Relaxed crystal structures

Tl2NiMn2O6 (R-3), relaxed in r2SCAN+U:
{"group": "R-3", "cell": {"a": 5.001, "c": 24.699}, "sites": [["Tl", "6c", 0, 0, 0.1155], ["Ni", "3a", 0, 0, 0], ["Mn", "6c", 0, 0, 0.3333], ["O", "18f", 0, 0.3542, 0.9587]]}

Tl2NiMn2O6 (R-3), relaxed in HSE06:
{"group": "R-3", "cell": {"a": 4.978, "c": 27.711}, "sites": [["Tl", "6c", 0, 0, 0.1031], ["Ni", "3a", 0, 0, 0], ["Mn", "6c", 0, 0, 0.3333], ["O", "18f", 0, 0.3551, 0.9635]]}
